Relaxed surfaces of Dy2O3 (C2/m)

Miller indices refer to the conventional cell with roughly a = 13.9 Å, b = 3.5 Å, c = 8.6 Å, beta = 100.1°. A slab's termination, or an adsorbate's site, needn't be the most stable one. Unless it was free, the lattice is the bulk crystal's, which may come from another functional.

A (20-1) slab (12 Dy and 18 O atoms), relaxed in r2SCAN:
30
Lattice="3.4868 0 0 1.7434 10.0657 0 0 0 25.8949" pbc="T T F"
O 3.487 4.159 7.741
O 1.743 7.507 7.772
Dy 1.743 5.3 8.38
O 1.743 0.814 8.649
Dy 3.487 8.507 8.588
Dy 3.487 2.195 8.849
O 1.743 3.617 9.911
O 3.487 6.396 9.966
O 1.743 9.09 10.213
O 3.487 1.729 11.136
Dy 1.743 0.302 11.302
Dy 3.487 4.031 11.445
Dy 1.743 7.219 11.428
O 1.743 5.208 12.271
O 3.487 8.215 12.388
O 1.743 0.612 13.507
O 3.487 3.619 13.624
Dy 1.743 4.796 14.45
Dy 3.487 1.608 14.467
Dy 3.487 8.525 14.593
O 1.743 7.098 14.759
O 1.743 9.803 15.682
O 1.743 2.431 15.929
O 3.487 5.21 15.984
Dy 1.743 6.632 17.046
O 3.487 8.013 17.246
Dy 1.743 0.32 17.307
Dy 3.487 3.527 17.515
O 3.487 1.32 18.123
O 1.743 4.668 18.154

A (401) slab (24 Dy and 36 O atoms), relaxed in r2SCAN:
60
Lattice="3.4868 0 0 -1.7434 19.662 0 0 0 27.0121" pbc="T T F"
O 0 13.99 7.998
O 0 0.707 8.157
O 0 11.012 8.434
O 1.743 7.527 8.457
Dy 1.743 12.778 8.617
Dy 0 6.296 8.898
O 1.743 4.522 9.006
Dy 0 19.401 8.981
Dy 0 2.769 9.201
Dy 1.743 9.633 9.197
Dy 0 15.73 9.297
O 1.743 17.438 9.322
O 1.743 1.704 9.947
O 1.743 14.578 9.97
O 0 9.067 10.528
O 1.743 11.695 10.739
O 0 6.08 11.006
O 0 19.058 11.269
O 0 3.242 11.39
Dy 1.743 4.78 11.726
Dy 1.743 17.758 11.688
O 0 16.086 11.8
Dy 0 11.012 11.936
Dy 1.743 14.253 12.11
Dy 1.743 1.566 12.155
Dy 0 7.826 12.403
O 1.743 9.384 12.739
O 0 13.132 12.714
O 1.743 6.541 13.128
O 0 1 13.38
O 1.743 3.519 13.632
O 1.743 17.64 13.884
O 0 11.049 14.298
O 1.743 14.797 14.273
Dy 0 16.355 14.61
Dy 0 2.953 14.858
Dy 1.743 9.927 14.903
Dy 0 13.169 15.076
O 0 8.095 15.212
Dy 1.743 6.423 15.324
Dy 1.743 19.4 15.286
O 1.743 1.277 15.622
O 0 5.123 15.743
O 0 18.101 16.006
O 1.743 12.486 16.273
O 0 15.114 16.484
O 1.743 9.603 17.042
O 0 2.815 17.066
O 1.743 6.743 17.69
Dy 0 8.451 17.715
Dy 1.743 1.75 17.811
Dy 1.743 14.547 17.815
Dy 0 4.78 18.031
O -1.743 19.659 18.006
Dy 0 17.885 18.114
Dy 1.743 11.403 18.395
O 0 13.169 18.578
O 1.743 16.653 18.555
O 1.743 3.812 18.855
O 0 10.191 19.015

A (11-2) slab (24 Dy and 36 O atoms), relaxed in r2SCAN:
60
Lattice="7.1788 0 0 -3.1656 10.6097 0 0 0 25.9067" pbc="T T F"
O 3.161 4.944 8.011
O 1.977 1.265 8.139
O -2.275 8.397 8.187
Dy 3.132 7.079 8.551
Dy -2.853 10.479 8.649
Dy 1.659 3.4 8.676
O 2.265 9.594 8.781
O 6.116 2.033 9.004
Dy 3.943 0.722 9.138
O -0.028 5.218 9.085
Dy 5.09 4.207 9.156
Dy -0.675 7.495 9.424
O 3.493 2.836 9.718
O 4.651 6.314 9.829
O -0.262 9.577 10.144
O 1.766 7.126 10.289
O 1.127 3.239 10.841
O -3.071 10.476 10.793
Dy 2.08 9.19 11.136
Dy 6.583 1.909 11.257
Dy 0.705 5.366 11.343
O 4.57 0.901 11.421
O 5.439 4.07 11.574
O -0.783 7.215 11.743
Dy 3.069 2.774 11.854
Dy 4.346 6.273 11.969
Dy -1.427 9.608 12.047
O 2.658 4.938 12.344
O 3.756 8.329 12.407
O 2.068 1.028 12.867
O 0.877 9.168 13.039
O 6.368 1.867 13.5
O 0.287 5.258 13.562
Dy 4.372 0.587 13.86
Dy 5.778 3.922 13.937
Dy -0.124 7.421 14.052
O 3.728 2.98 14.164
O 4.685 6.126 14.333
O -1.625 9.295 14.486
Dy 2.24 4.83 14.564
Dy 3.541 8.287 14.65
Dy 0.865 1.006 14.771
O 1.818 6.956 15.065
O 2.85 10.329 15.114
O 1.179 3.069 15.617
O 3.207 0.619 15.763
O 5.473 3.881 16.078
O -0.548 7.36 16.189
Dy 3.621 2.7 16.483
O 2.973 4.977 16.822
Dy 5.034 5.989 16.751
Dy -0.998 9.473 16.769
O 4.008 8.162 16.902
O 0.68 0.602 17.126
Dy 1.286 6.796 17.231
Dy 2.632 10.327 17.258
Dy -0.187 3.117 17.356
O 5.22 1.798 17.719
O 0.968 8.931 17.767
O -0.216 5.252 17.896

A (110) slab (24 Dy and 36 O atoms), relaxed in r2SCAN:
60
Lattice="7.1788 0 0 -1.4721 8.4729 0 0 0 29.7208" pbc="T T F"
O 4.894 6.288 8.055
Dy -0.234 7.065 8.535
O 2.846 0.094 8.554
O 1.733 5.799 8.786
Dy 3.179 7.339 9.038
Dy 4.843 4.561 9.422
O 6.47 3.109 9.615
O 0.298 0.015 10.001
O -0.582 5.682 10.155
Dy 1.136 4.306 10.256
Dy 2.43 1.119 10.431
O 3.263 3.266 10.448
O 4.42 0.231 10.823
O 3.946 6.031 10.986
Dy 6.19 1.58 11.094
Dy 5.954 6.955 11.765
O 0.943 2.333 11.946
O 0.6 8.143 12.112
O 1.502 5.194 12.245
Dy 2.562 7.248 12.532
Dy 3.713 4.22 12.665
O 5.414 2.76 12.833
O 4.773 8.302 13.181
O 5.655 5.385 13.296
Dy 0.177 3.981 13.571
Dy 1.587 1.045 13.824
O 2.748 2.942 14.179
O 3.531 0.049 14.302
O 3.129 5.821 14.491
Dy 5.19 1.424 14.572
Dy 5.156 6.611 15.103
O 0.038 2.214 15.183
O -0.364 7.986 15.373
O 0.418 5.093 15.496
Dy 1.58 6.99 15.851
Dy 2.99 4.054 16.104
O 4.69 2.65 16.378
O 4.101 8.206 16.493
O 4.931 5.275 16.842
Dy -0.546 3.816 17.009
Dy 0.605 0.787 17.143
O 1.665 2.841 17.43
O 1.095 8.365 17.562
O 2.223 5.702 17.729
Dy 4.392 1.08 17.91
Dy 4.156 6.455 18.581
O 6.4 2.004 18.688
O -1.254 7.804 18.851
O -0.096 4.769 19.226
Dy 0.737 6.916 19.243
Dy 2.031 3.729 19.418
O 3.749 2.353 19.519
O 2.869 8.02 19.674
O 3.876 4.926 20.06
Dy 5.503 3.474 20.253
Dy -0.012 0.696 20.637
O 1.434 2.236 20.888
Dy 3.401 0.97 21.14
O 0.321 7.941 21.121
O 5.452 1.747 21.62

A (11-3) slab (30 Dy and 45 O atoms), relaxed in r2SCAN:
75
Lattice="7.1788 0 0 3.1665 12.9335 0 0 0 25.6475" pbc="T T F"
O 1.997 1.532 7.756
O 7.414 5.557 8.008
Dy 6.858 7.843 7.989
Dy 1.363 3.596 8.09
O 4.865 6.844 8.081
O 7.075 9.948 8.076
Dy 5.34 4.738 8.375
O 3.893 11.18 8.429
O 6.474 2.709 8.511
Dy 0.416 0.328 8.701
O 3.49 3.62 8.771
Dy 3.91 1.291 8.874
O 8.604 12.624 9.011
O 8.932 7.851 9.063
Dy 9.135 10.145 9.062
Dy 5.647 10.588 9.635
O 5.823 12.79 10.045
Dy 4.072 7.39 10.062
O 6.276 8.085 10.121
O 1.19 4.016 10.197
Dy 7.932 6.233 10.277
O 5.478 5.015 10.532
O 3.741 9.479 10.46
O 7.253 0.833 10.806
Dy 6.611 2.891 10.882
O 7.986 10.451 10.905
O 4.537 1.983 10.986
Dy 3.172 3.875 11.113
O 2.731 6.06 11.177
Dy 8.452 12.559 11.348
Dy 1.782 0.175 12.058
Dy 6.965 8.895 12.25
O 5.555 10.802 12.34
O 7.492 6.65 12.379
O 2.101 2.354 12.518
Dy 3.602 9.751 12.617
O 2.957 11.92 12.676
O 4.639 7.672 12.824
O 6.32 3.424 12.971
Dy 5.675 5.593 13.031
O 4.009 0.057 13.129
O 3.723 4.542 13.307
O 8.964 8.694 13.269
Dy 2.313 6.449 13.397
Dy 4.328 2.235 13.589
Dy 0.825 2.785 14.3
O 6.547 9.284 14.47
Dy 6.105 11.468 14.534
O 1.573 0.427 14.662
O 1.292 4.893 14.742
O 6.037 1.578 14.842
Dy 9.845 12.453 14.765
O 3.799 10.329 15.115
O 5.536 5.865 15.188
Dy 8.524 9.111 15.37
O 8.087 11.328 15.45
O 3.001 7.259 15.526
O 3.454 2.554 15.602
Dy 5.205 7.954 15.586
Dy 3.63 4.756 16.012
O 0.673 2.72 16.637
Dy 7.321 5.199 16.585
O 7.524 7.493 16.585
Dy 2.2 1.119 16.773
Dy 5.695 2.083 16.947
O 5.788 11.724 16.876
O 9.982 12.635 17.137
O 5.384 4.164 17.219
Dy 3.937 10.606 17.272
O 2.202 5.396 17.571
O 4.413 8.5 17.566
O 9.042 9.787 17.639
Dy 7.915 11.748 17.557
Dy 2.419 7.501 17.658
O 4.113 0.878 17.891

A (312) slab (30 Dy and 45 O atoms), relaxed in r2SCAN:
75
Lattice="8.7092 0 0 2.9744 10.6649 0 0 0 26.1777" pbc="T T F"
O 1.818 0.809 7.737
O 6.043 7.559 7.866
O 3.216 7.602 8.007
Dy 4.591 9.319 8.032
Dy 4.597 5.886 8.332
O 7.232 3.146 8.488
Dy 8.186 5.028 8.478
O 1.113 3.765 8.752
Dy 8.924 1.775 8.989
O 4.173 3.497 8.961
Dy 3.529 1.327 9.08
O 9.089 9.273 9.537
Dy 7.356 8.047 9.638
O 6.316 5.554 9.699
O 5.99 9.798 9.65
O 3.09 10.061 9.706
Dy 10.877 7.889 9.903
O 9.107 6.381 9.973
O 3.534 6.052 10.16
Dy 6.045 3.342 10.397
Dy 2.51 4.166 10.387
O 5.042 1.329 10.699
O 2.044 1.755 10.687
O 7.76 1.898 10.895
Dy 9.697 10.6 11.175
Dy 4.608 10.077 11.386
O 6.832 7.709 11.724
O 3.799 8.094 11.735
Dy 5.161 6.235 11.773
O 4.184 3.916 11.922
O 1.31 4.358 12.22
O 9.583 8.408 12.218
O 7.042 4.589 12.266
Dy 8.7 6.157 12.274
Dy 9.032 2.449 12.614
Dy 4.056 1.717 12.716
O 6.002 10.402 13.027
O 0 0 13.089
O 5.682 0.263 13.151
Dy 7.628 8.948 13.461
Dy 2.652 8.216 13.564
Dy 2.984 4.508 13.904
O 4.642 6.076 13.912
O 2.101 2.257 13.96
O 10.373 6.307 13.958
O 7.5 6.749 14.255
O 7.884 2.571 14.443
Dy 6.523 4.43 14.405
O 4.851 2.956 14.453
Dy 7.076 0.588 14.791
Dy 1.986 0.065 15.003
O 3.923 8.767 15.282
O 9.64 8.91 15.491
O 6.642 9.336 15.479
Dy 9.174 6.499 15.79
Dy 5.639 7.323 15.78
O 8.15 4.613 16.017
O 2.576 4.284 16.205
Dy 0.807 2.776 16.274
O 8.594 0.604 16.472
O 5.693 0.867 16.528
Dy 4.328 2.618 16.539
O 5.368 5.11 16.478
O 2.595 1.391 16.641
Dy 8.155 9.338 17.098
O 7.51 7.167 17.217
Dy 2.76 8.89 17.188
O 10.571 6.9 17.426
Dy 3.498 5.636 17.7
O 4.452 7.519 17.689
Dy 7.086 4.779 17.845
Dy 7.092 1.346 18.146
O 8.468 3.062 18.171
O 5.641 3.106 18.312
O 9.865 9.856 18.441
